Relaxed structures: Fm-3m ThN(100) on Fm-3m CaS(100)

5 cells of ThN(100) on 4 of CaS(100), with [031] along [011]; the film is strained by −1.5% and −1.5% in the plane and +1.3% along its normal. The learned potential PET-MAD placed the film on the substrate, for up to three pairs of terminations. DFT then relaxed up to 6 Å on each side of the interface, with the rest of the substrate held and the rest of the film rigid, and the same atoms of each slab alone.

The interface (28 Ca, 25 N, 28 S and 25 Th atoms), relaxed in r2SCAN+rVV10:
106
Lattice="8.0386 0 0 0 8.0386 0 0 0 44.8" pbc="T T F"
S 2.013 2.008 7.195
S 6.032 2.008 7.195
S 2.013 6.027 7.195
S 6.032 6.027 7.195
Ca 0.003 4.017 7.277
Ca 4.023 4.017 7.277
Ca 0.003 8.036 7.277
Ca 4.023 8.036 7.277
Ca 2.012 2.009 10.035
Ca 6.031 2.009 10.035
Ca 2.012 6.028 10.035
Ca 6.031 6.028 10.035
S 0 -0.001 10.07
S 4.02 -0.001 10.07
S 0 4.019 10.07
S 4.02 4.019 10.07
Ca 0 0 12.893
Ca 4.019 0 12.893
S 2.01 2.01 12.893
S 6.029 2.01 12.893
Ca 0 4.019 12.893
Ca 4.019 4.019 12.893
S 2.01 6.029 12.893
S 6.029 6.029 12.893
S 0 0 15.735
S 4.019 0 15.735
Ca 2.01 2.01 15.735
Ca 6.029 2.01 15.735
S 0 4.019 15.735
S 4.019 4.019 15.735
Ca 2.01 6.029 15.735
Ca 6.029 6.029 15.735
Ca 0 0 18.577
Ca 4.019 0 18.577
S 2.01 2.01 18.577
S 6.029 2.01 18.577
Ca 0 4.019 18.577
Ca 4.019 4.019 18.577
S 2.01 6.029 18.577
S 6.029 6.029 18.577
S 8.037 0.001 21.401
Ca 2.024 1.979 21.414
Ca 5.998 1.995 21.412
S -0.001 4.02 21.375
S 4.018 4.019 21.401
Ca 2.039 6.045 21.414
Ca 6.013 6.06 21.412
S 4.019 0 21.464
Ca 8.036 4.026 24.039
Ca 8.033 0.009 24.132
Ca 4.016 4.016 24.131
S 1.944 1.959 24.314
S 5.977 2.075 24.311
S 2.06 5.966 24.312
S 6.092 6.08 24.309
Ca 4.02 8.031 24.467
N 4.035 8.009 27.088
Th 1.645 0.854 27.399
Th 4.925 2.358 27.393
Th 3.143 5.617 27.399
Th 6.424 7.111 27.392
N 7.314 1.546 27.471
N 2.448 3.245 27.481
N 5.628 4.724 27.478
N 0.754 6.404 27.488
Th 0.02 3.975 27.551
N 1.616 0.77 29.947
N 4.842 2.383 29.945
N 3.227 5.582 29.945
N 6.455 7.194 29.944
Th 7.246 1.548 30.012
Th 2.45 3.174 30.015
N 0.015 3.986 29.977
Th 5.62 4.791 30.014
Th 0.824 6.417 30.016
Th 4.036 8.003 29.954
Th 1.623 0.767 32.582
N 7.25 1.571 32.582
Th 4.839 2.375 32.582
N 2.427 3.179 32.582
Th 0.016 3.983 32.582
N 5.643 4.787 32.582
Th 3.231 5.59 32.582
N 0.82 6.394 32.582
Th 6.447 7.198 32.582
N 4.035 8.002 32.582
Th 7.254 1.565 35.112
Th 2.431 3.173 35.112
Th 5.646 4.78 35.112
Th 0.823 6.388 35.112
Th 4.039 7.996 35.112
N 1.628 0.767 35.252
N 4.843 2.375 35.252
N 0.02 3.982 35.252
N 3.236 5.59 35.252
N 6.451 7.198 35.252
N 7.256 1.574 37.581
N 2.433 3.182 37.581
N 5.649 4.79 37.581
N 0.826 6.397 37.581
N 4.041 8.005 37.581
Th 1.63 0.759 37.661
Th 4.846 2.367 37.661
Th 0.022 3.974 37.661
Th 3.238 5.582 37.661
Th 6.453 7.19 37.661

The strained slab of Fm-3m ThN(100) alone (25 N and 25 Th atoms), relaxed in r2SCAN+rVV10:
50
Lattice="8.0386 0 0 0 8.0386 0 0 0 24" pbc="T T F"
N 7.247 1.574 6.815
N 2.424 3.182 6.815
N 5.639 4.79 6.815
N 0.816 6.397 6.815
N 4.032 8.005 6.815
Th 1.62 0.771 6.861
Th 4.836 2.379 6.861
Th 0.013 3.987 6.861
Th 3.228 5.595 6.861
Th 6.443 7.202 6.861
N 1.62 0.77 9.364
Th 7.247 1.574 9.422
N 4.836 2.378 9.364
Th 2.424 3.182 9.422
N 0.013 3.986 9.364
Th 5.639 4.79 9.422
N 3.228 5.594 9.364
Th 0.816 6.397 9.422
N 6.443 7.201 9.364
Th 4.032 8.005 9.422
Th 1.62 0.77 12
N 7.247 1.574 12
Th 4.836 2.377 12
N 2.424 3.181 12
Th 0.013 3.985 12
N 5.64 4.789 12
Th 3.228 5.593 12
N 0.817 6.397 12
Th 6.444 7.201 12
N 4.032 8.005 12
Th 7.251 1.568 14.529
Th 2.428 3.175 14.529
Th 5.643 4.783 14.529
Th 0.82 6.391 14.529
Th 4.036 7.998 14.529
N 1.625 0.769 14.669
N 4.84 2.377 14.669
N 0.017 3.985 14.669
N 3.232 5.593 14.669
N 6.448 7.2 14.669
N 7.253 1.577 16.998
N 2.43 3.184 16.998
N 5.646 4.792 16.998
N 0.823 6.4 16.998
N 4.038 8.007 16.998
Th 1.627 0.761 17.078
Th 4.843 2.369 17.078
Th 0.019 3.977 17.078
Th 3.235 5.585 17.078
Th 6.45 7.192 17.078
